Relaxed structures: P63mc ZnO(11-20) on P21/m HfS3(001)

2 cells of ZnO(11-20) on 3 of HfS3(001), with [0001] along [100]; the film is strained by −2.0% and −3.8% in the plane and +3.6% along its normal. The learned potential PET-MAD placed the film on the substrate, for up to three pairs of terminations. DFT then relaxed up to 6 Å on each side of the interface, with the rest of the substrate held and the rest of the film rigid, and the same atoms of each slab alone.

The interface (18 Hf, 56 O, 54 S and 56 Zn atoms), relaxed in r2SCAN+rVV10:
184
Lattice="0 5.0957 0 -10.7726 0 0 0 0 61.44" pbc="T T F"
S -9.88 1.917 6.699
S -6.289 1.917 6.699
S -2.698 1.917 6.699
S -9.873 4.937 6.69
S -6.282 4.937 6.69
S -2.692 4.937 6.69
Hf -8.081 0.877 8.249
Hf -4.49 0.877 8.249
Hf -0.899 0.877 8.249
S -8.081 3.425 9.149
S -4.49 3.425 9.149
S -0.899 3.425 9.149
S -9.876 0.874 10.097
S -6.285 0.874 10.097
S -2.694 0.874 10.097
Hf -9.875 3.424 10.994
Hf -6.284 3.424 10.994
Hf -2.693 3.424 10.994
S -8.079 2.38 12.54
S -4.489 2.38 12.54
S -0.898 2.38 12.54
S -8.079 4.452 12.555
S -4.489 4.452 12.555
S -0.898 4.452 12.555
S -9.875 1.025 15.597
S -6.284 1.025 15.597
S -2.693 1.025 15.597
S -9.875 3.098 15.613
S -6.284 3.098 15.613
S -2.693 3.098 15.613
Hf -8.079 2.054 17.158
Hf -4.489 2.054 17.158
Hf -0.898 2.054 17.158
S -8.079 4.603 18.059
S -4.489 4.603 18.059
S -0.898 4.603 18.059
S -9.875 2.053 19.011
S -6.284 2.053 19.011
S -2.693 2.053 19.011
Hf -9.875 4.602 19.913
Hf -6.284 4.602 19.913
Hf -2.693 4.602 19.913
S -8.079 0.535 21.474
S -4.489 0.535 21.474
S -0.898 0.535 21.474
S -8.079 3.558 21.458
S -4.489 3.558 21.458
S -0.898 3.558 21.458
S -9.875 2.203 24.516
S -6.284 2.203 24.516
S -2.693 2.203 24.516
S -9.875 4.276 24.531
S -6.284 4.276 24.531
S -2.693 4.276 24.531
Hf -8.079 3.232 26.077
Hf -4.489 3.232 26.077
Hf -0.898 3.232 26.077
S -8.086 0.693 26.968
S -4.475 0.664 26.975
S -0.904 0.699 26.98
S -9.879 3.245 27.932
S -6.281 3.219 27.925
S -2.692 3.23 27.939
Hf -9.883 0.721 28.828
Hf -6.282 0.652 28.808
Hf -2.688 0.677 28.85
S -4.511 1.798 30.245
S -8.122 4.696 30.282
S -0.862 4.697 30.313
S -8.008 1.676 30.407
S -0.942 1.671 30.514
S -4.488 4.835 30.558
O -9.389 2.388 33.043
O -3.91 2.395 33.014
O -1.998 4.939 33.027
Zn -3.771 4.272 33.078
O -7.37 4.941 33.077
Zn -7.637 1.692 33.216
Zn -2.158 1.707 33.155
Zn -9.094 4.213 33.268
Zn -4.74 1.813 34.645
Zn -10.171 1.806 34.709
O -6.612 2.394 34.697
O -1.246 2.402 34.716
Zn -6.526 4.355 34.703
Zn -1.201 4.36 34.67
O -10.106 4.946 34.734
O -4.678 4.946 34.672
Zn -7.428 1.803 36.382
Zn -2.071 1.804 36.385
O -9.298 2.388 36.377
O -3.939 2.389 36.358
Zn -9.262 4.351 36.399
Zn -3.881 4.352 36.359
O -7.393 4.935 36.375
O -2.015 4.939 36.37
Zn -10.128 1.808 38.043
Zn -4.734 1.805 38.037
O -6.604 2.39 38.048
O -1.224 2.391 38.044
Zn -6.574 4.353 38.045
Zn -1.202 4.355 38.036
O -4.706 4.936 38.035
O -10.105 4.941 38.05
Zn -7.43 1.806 39.715
Zn -2.044 1.806 39.715
O -9.297 2.386 39.715
O -3.91 2.386 39.715
Zn -9.28 4.354 39.713
Zn -3.894 4.354 39.713
O -7.41 4.935 39.711
O -2.024 4.935 39.711
Zn -10.123 1.806 41.389
Zn -4.737 1.806 41.389
O -6.604 2.386 41.389
O -1.217 2.386 41.389
Zn -6.587 4.354 41.387
Zn -1.201 4.354 41.387
O -10.103 4.935 41.385
O -4.717 4.935 41.385
Zn -7.43 1.806 43.063
Zn -2.044 1.806 43.063
O -9.297 2.386 43.063
O -3.91 2.386 43.063
Zn -9.28 4.354 43.061
Zn -3.894 4.354 43.061
O -7.41 4.935 43.059
O -2.024 4.935 43.059
Zn -10.123 1.806 44.737
Zn -4.737 1.806 44.737
O -6.604 2.386 44.738
O -1.217 2.386 44.738
Zn -6.587 4.354 44.735
Zn -1.201 4.354 44.735
O -10.103 4.935 44.734
O -4.717 4.935 44.734
Zn -7.43 1.806 46.411
Zn -2.044 1.806 46.411
O -9.297 2.386 46.412
O -3.91 2.386 46.412
Zn -9.28 4.354 46.409
Zn -3.894 4.354 46.409
O -7.41 4.935 46.408
O -2.024 4.935 46.408
Zn -10.123 1.806 48.086
Zn -4.737 1.806 48.086
O -6.604 2.386 48.086
O -1.217 2.386 48.086
Zn -6.587 4.354 48.084
Zn -1.201 4.354 48.084
O -10.103 4.935 48.082
O -4.717 4.935 48.082
Zn -7.43 1.806 49.76
Zn -2.044 1.806 49.76
O -9.297 2.386 49.76
O -3.91 2.386 49.76
Zn -9.28 4.354 49.758
Zn -3.894 4.354 49.758
O -7.41 4.935 49.756
O -2.024 4.935 49.756
Zn -10.142 1.796 51.411
Zn -4.755 1.796 51.411
O -6.624 2.38 51.441
O -1.238 2.38 51.441
Zn -6.568 4.344 51.408
Zn -1.182 4.344 51.408
O -10.085 4.928 51.439
O -4.699 4.928 51.439
Zn -7.473 1.806 53.138
Zn -2.087 1.806 53.138
O -9.328 2.395 53.09
O -3.942 2.395 53.09
Zn -9.237 4.353 53.137
Zn -3.851 4.353 53.137
O -7.383 4.943 53.087
O -1.996 4.943 53.087
Zn -10.343 1.652 54.562
Zn -4.957 1.652 54.562
Zn -6.366 4.199 54.555
Zn -0.98 4.199 54.555
O -6.665 2.381 54.797
O -1.279 2.381 54.797
O -10.043 4.929 54.799
O -4.657 4.929 54.799

The strained slab of P63mc ZnO(11-20) alone (56 O and 56 Zn atoms), relaxed in r2SCAN+rVV10:
112
Lattice="0 5.0957 0 -10.7726 0 0 0 0 35.84" pbc="T T F"
O -9.361 2.376 7.024
O -3.974 2.377 7.024
O -7.351 4.925 7.023
O -1.964 4.924 7.022
Zn -7.652 1.648 7.262
Zn -2.264 1.647 7.262
Zn -9.059 4.195 7.267
Zn -3.673 4.195 7.266
Zn -10.169 1.801 8.685
Zn -4.782 1.801 8.684
O -6.637 2.39 8.733
O -1.251 2.39 8.735
Zn -6.544 4.348 8.682
Zn -1.157 4.348 8.683
O -10.075 4.938 8.736
O -4.689 4.938 8.735
Zn -7.45 1.792 10.414
Zn -2.065 1.792 10.414
O -9.321 2.375 10.382
O -3.935 2.375 10.382
Zn -9.26 4.339 10.415
Zn -3.874 4.339 10.414
O -7.39 4.924 10.381
O -2.005 4.923 10.381
Zn -10.128 1.799 12.061
Zn -4.742 1.799 12.061
O -6.61 2.381 12.069
O -1.224 2.381 12.069
Zn -6.583 4.346 12.059
Zn -1.197 4.346 12.059
O -10.101 4.929 12.068
O -4.714 4.93 12.068
Zn -7.432 1.794 13.734
Zn -2.046 1.794 13.734
O -9.298 2.374 13.734
O -3.912 2.374 13.734
Zn -9.282 4.342 13.732
Zn -3.896 4.342 13.732
O -7.412 4.923 13.73
O -2.025 4.923 13.73
Zn -10.125 1.794 15.408
Zn -4.739 1.794 15.408
O -6.605 2.374 15.409
O -1.219 2.374 15.409
Zn -6.589 4.342 15.406
Zn -1.203 4.342 15.406
O -10.105 4.923 15.405
O -4.718 4.923 15.405
Zn -7.432 1.794 17.082
Zn -2.046 1.794 17.082
O -9.298 2.374 17.083
O -3.912 2.374 17.083
Zn -9.282 4.342 17.08
Zn -3.896 4.342 17.08
O -7.412 4.923 17.079
O -2.025 4.923 17.079
Zn -10.125 1.794 18.757
Zn -4.739 1.794 18.757
O -6.605 2.374 18.757
O -1.219 2.374 18.757
Zn -6.589 4.342 18.755
Zn -1.203 4.342 18.755
O -10.105 4.923 18.753
O -4.718 4.923 18.753
Zn -7.432 1.794 20.431
Zn -2.046 1.794 20.431
O -9.298 2.374 20.431
O -3.912 2.374 20.431
Zn -9.282 4.342 20.429
Zn -3.896 4.342 20.429
O -7.412 4.923 20.427
O -2.025 4.923 20.427
Zn -10.125 1.794 22.105
Zn -4.739 1.794 22.105
O -6.605 2.374 22.105
O -1.219 2.374 22.105
Zn -6.589 4.342 22.103
Zn -1.203 4.342 22.103
O -10.105 4.923 22.101
O -4.718 4.923 22.101
Zn -7.432 1.794 23.779
Zn -2.046 1.794 23.779
O -9.298 2.374 23.779
O -3.912 2.374 23.779
Zn -9.282 4.342 23.777
Zn -3.896 4.342 23.777
O -7.412 4.923 23.776
O -2.025 4.923 23.776
Zn -10.143 1.784 25.431
Zn -4.757 1.784 25.431
Zn -6.569 4.332 25.427
Zn -1.183 4.332 25.427
O -6.625 2.368 25.461
O -1.239 2.368 25.461
O -10.087 4.916 25.458
O -4.7 4.916 25.458
O -9.33 2.383 27.11
O -3.944 2.383 27.11
O -7.384 4.931 27.106
O -1.998 4.931 27.106
Zn -7.475 1.794 27.157
Zn -2.089 1.794 27.157
Zn -9.239 4.341 27.156
Zn -3.853 4.341 27.156
Zn -10.345 1.64 28.581
Zn -4.958 1.64 28.581
Zn -6.368 4.187 28.575
Zn -0.981 4.187 28.575
O -6.667 2.369 28.817
O -1.281 2.369 28.817
O -10.045 4.917 28.818
O -4.659 4.917 28.818
